Relaxed structures: I4/mmm Ca4P2O(001) on Fd-3m Si(100)

4 cells of Ca4P2O(001) on 5 of Si(100), with [100] along [01-3]; the film is strained by −4.2% and −4.2% in the plane and +2.2% along its normal. The learned potential PET-MAD placed the film on the substrate, for up to three pairs of terminations. DFT then relaxed up to 6 Å on each side of the interface, with the rest of the substrate held and the rest of the film rigid, and the same atoms of each slab alone.

The interface (48 Ca, 10 H, 12 O, 24 P and 85 Si atoms), relaxed in r2SCAN+rVV10:
179
Lattice="3.8403 7.6806 0 -7.6806 3.8403 0 0 0 60.48" pbc="T T F"
H -1.918 1.659 7.504
H -5.758 5.5 7.504
H -1.918 5.5 7.504
H 1.923 5.5 7.504
H -1.918 9.34 7.504
H -5.766 3.691 8.654
H -1.926 3.691 8.654
H -5.766 7.531 8.654
H -1.926 7.531 8.654
H 1.915 7.531 8.654
Si -1.92 2.223 8.878
Si -5.761 6.063 8.878
Si -1.92 6.063 8.878
Si 1.92 6.063 8.878
Si -1.92 9.904 8.878
Si -0.001 1.895 10.169
Si -3.842 5.736 10.169
Si -0.001 5.736 10.169
Si -3.842 9.576 10.169
Si -0.001 9.576 10.169
Si -3.84 3.818 11.526
Si 0 3.818 11.526
Si -3.84 7.658 11.526
Si 0 7.658 11.526
Si -3.84 11.498 11.526
Si -5.761 3.842 12.882
Si -1.921 3.842 12.882
Si 1.92 3.842 12.882
Si -1.921 7.683 12.882
Si 1.92 7.683 12.882
Si -1.92 1.92 14.236
Si -5.76 5.76 14.236
Si -1.92 5.76 14.236
Si 1.92 5.76 14.236
Si -1.92 9.601 14.236
Si -3.84 1.92 15.594
Si 0 1.92 15.594
Si -3.84 5.76 15.594
Si 0 5.76 15.594
Si -3.84 9.601 15.594
Si 0 0 16.952
Si -3.84 3.84 16.952
Si 0 3.84 16.952
Si -3.84 7.681 16.952
Si 0 7.681 16.952
Si -5.76 3.84 18.309
Si -1.92 3.84 18.309
Si 1.92 3.84 18.309
Si -1.92 7.681 18.309
Si 1.92 7.681 18.309
Si -1.92 1.92 19.667
Si -5.76 5.76 19.667
Si -1.92 5.76 19.667
Si 1.92 5.76 19.667
Si -1.92 9.601 19.667
Si -3.84 1.92 21.025
Si 0 1.92 21.025
Si -3.84 5.76 21.025
Si 0 5.76 21.025
Si -3.84 9.601 21.025
Si 0 0 22.383
Si -3.84 3.84 22.383
Si 0 3.84 22.383
Si -3.84 7.681 22.383
Si 0 7.681 22.383
Si -5.76 3.84 23.74
Si -1.92 3.84 23.74
Si 1.92 3.84 23.74
Si -1.92 7.681 23.74
Si 1.92 7.681 23.74
Si -1.92 1.92 25.098
Si -5.76 5.76 25.098
Si -1.92 5.76 25.098
Si 1.92 5.76 25.098
Si -1.92 9.601 25.098
Si -0.024 5.691 26.436
Si -0.014 9.536 26.448
Si -3.809 9.625 26.446
Si 0.019 1.953 26.499
Si -3.853 5.808 26.456
Si -3.863 3.825 27.715
Si -7.603 3.848 27.816
Si -0.069 7.563 27.787
Si -3.788 7.747 27.846
Si -0.021 3.87 27.924
Si 1.925 7.633 28.988
Si -5.676 3.77 29.201
Si -2.052 3.837 29.18
Si 1.992 3.998 29.19
Si -1.913 7.567 29.345
Si -2.599 1.804 30.117
Si -5.279 5.819 30.254
Si -2.937 5.607 30.539
Si 1.572 6.015 30.548
Si -1.107 9.467 30.558
Ca -4.464 7.93 32.148
Ca -6.342 4.298 32.41
Ca -0.444 6.133 32.433
Ca -2.11 2.504 32.672
P 2.431 6.943 32.887
P -1.4 9.13 32.887
P -3.159 5.295 32.96
P 0.565 3.306 33.219
Ca -3.373 10.034 34.996
O -2.307 2.346 35.086
Ca -4.27 3.239 35.145
O -6.152 4.245 35.077
Ca 1.511 5.148 35.13
Ca -5.14 6.174 35.094
Ca -2.282 7.226 35.086
Ca 0.678 8.047 35.063
Ca -1.358 4.304 35.227
Ca -0.328 1.465 35.253
O -0.389 6.217 35.292
O -4.214 8.094 35.434
P 0.579 3.307 37.215
P -3.261 5.227 37.215
P 2.499 7.147 37.215
P -1.341 9.067 37.215
Ca -2.303 2.346 37.778
Ca -6.143 4.266 37.778
Ca -0.383 6.186 37.778
Ca -4.223 8.107 37.778
Ca 0.577 3.307 40.109
Ca -3.263 5.227 40.109
Ca 2.497 7.147 40.109
Ca -1.343 9.067 40.109
P -2.303 2.346 40.674
P -6.143 4.266 40.674
P -0.383 6.186 40.674
P -4.223 8.107 40.674
Ca -0.382 1.387 42.78
Ca -4.223 3.307 42.78
O 0.577 3.308 42.779
Ca -1.343 4.267 42.78
O -3.263 5.228 42.779
Ca 1.538 5.227 42.78
Ca -5.184 6.187 42.78
Ca -2.302 7.147 42.78
O 2.497 7.148 42.779
Ca 0.577 8.107 42.78
O -1.343 9.068 42.779
Ca -3.263 10.027 42.78
P -2.301 2.347 44.885
P -6.142 4.267 44.885
P -0.381 6.187 44.885
P -4.222 8.107 44.885
Ca 0.578 3.306 45.449
Ca -3.263 5.226 45.449
Ca 2.498 7.147 45.449
Ca -1.343 9.067 45.449
Ca -2.303 2.347 47.78
Ca -6.143 4.267 47.78
Ca -0.383 6.187 47.78
Ca -4.223 8.107 47.78
P 0.578 3.306 48.345
P -3.263 5.226 48.345
P 2.498 7.147 48.345
P -1.343 9.067 48.345
Ca -0.387 1.383 50.464
O -2.305 2.346 50.516
Ca -4.227 3.304 50.464
O -6.145 4.266 50.516
Ca -1.344 4.266 50.461
Ca 1.534 5.224 50.464
Ca -5.184 6.186 50.461
O -0.385 6.187 50.516
Ca -2.307 7.144 50.464
O -4.225 8.107 50.516
Ca 0.576 8.106 50.461
Ca -3.264 10.027 50.461
P 0.576 3.305 52.581
P -3.264 5.226 52.581
P 2.496 7.146 52.581
P -1.344 9.066 52.581
Ca -2.306 2.351 53.052
Ca -6.146 4.271 53.052
Ca -0.386 6.192 53.052
Ca -4.226 8.112 53.052

The strained slab of I4/mmm Ca4P2O(001) alone (48 Ca, 12 O and 24 P atoms), relaxed in r2SCAN+rVV10:
84
Lattice="3.8403 7.6806 0 -7.6806 3.8403 0 0 0 33.6" pbc="T T F"
Ca -2.327 2.312 6.54
Ca -6.168 4.232 6.538
Ca -0.407 6.152 6.54
Ca -4.248 8.073 6.54
P 0.552 3.272 6.996
P -3.289 5.192 6.995
P 2.474 7.114 6.995
P -1.367 9.035 6.996
O -2.327 2.312 9.02
O -6.168 4.233 9.026
O -0.407 6.153 9.012
O -4.247 8.073 9.013
Ca -0.464 1.239 9.107
Ca -4.191 3.386 9.107
Ca -1.254 4.176 9.11
Ca 1.57 5.306 9.107
Ca -5.321 6.209 9.109
Ca -2.384 6.999 9.107
Ca 0.439 8.13 9.108
Ca -3.174 9.936 9.11
P 0.554 3.272 11.245
P -3.287 5.192 11.245
P 2.474 7.113 11.245
P -1.367 9.033 11.245
Ca -2.328 2.312 11.808
Ca -6.168 4.232 11.808
Ca -0.408 6.152 11.808
Ca -4.248 8.072 11.808
Ca 0.552 3.272 14.139
Ca -3.288 5.193 14.139
Ca 2.472 7.113 14.139
Ca -1.368 9.033 14.139
P -2.328 2.312 14.704
P -6.168 4.232 14.704
P -0.408 6.152 14.704
P -4.248 8.072 14.704
Ca -0.408 1.353 16.81
Ca -4.248 3.273 16.81
O 0.552 3.273 16.809
Ca -1.369 4.232 16.81
O -3.288 5.194 16.809
Ca 1.513 5.193 16.81
Ca -5.209 6.153 16.81
Ca -2.328 7.113 16.81
O 2.472 7.114 16.809
Ca 0.552 8.073 16.81
O -1.368 9.034 16.809
Ca -3.289 9.993 16.81
P -2.327 2.312 18.916
P -6.167 4.232 18.916
P -0.407 6.153 18.916
P -4.247 8.073 18.916
Ca 0.552 3.272 19.479
Ca -3.288 5.192 19.479
Ca 2.472 7.112 19.479
Ca -1.368 9.032 19.479
Ca -2.328 2.312 21.81
Ca -6.169 4.233 21.81
Ca -0.408 6.153 21.81
Ca -4.248 8.073 21.81
P 0.552 3.272 22.375
P -3.288 5.192 22.375
P 2.472 7.112 22.375
P -1.368 9.033 22.375
Ca -0.412 1.349 24.494
O -2.33 2.312 24.547
Ca -4.252 3.269 24.494
O -6.17 4.232 24.547
Ca -1.369 4.232 24.491
Ca 1.508 5.19 24.494
Ca -5.21 6.152 24.491
O -0.41 6.152 24.547
Ca -2.332 7.11 24.494
O -4.25 8.072 24.547
Ca 0.551 8.072 24.491
Ca -3.289 9.992 24.491
P 0.551 3.271 26.611
P -3.289 5.191 26.611
P 2.471 7.112 26.611
P -1.369 9.032 26.611
Ca -2.332 2.317 27.082
Ca -6.172 4.237 27.082
Ca -0.411 6.157 27.082
Ca -4.252 8.078 27.082
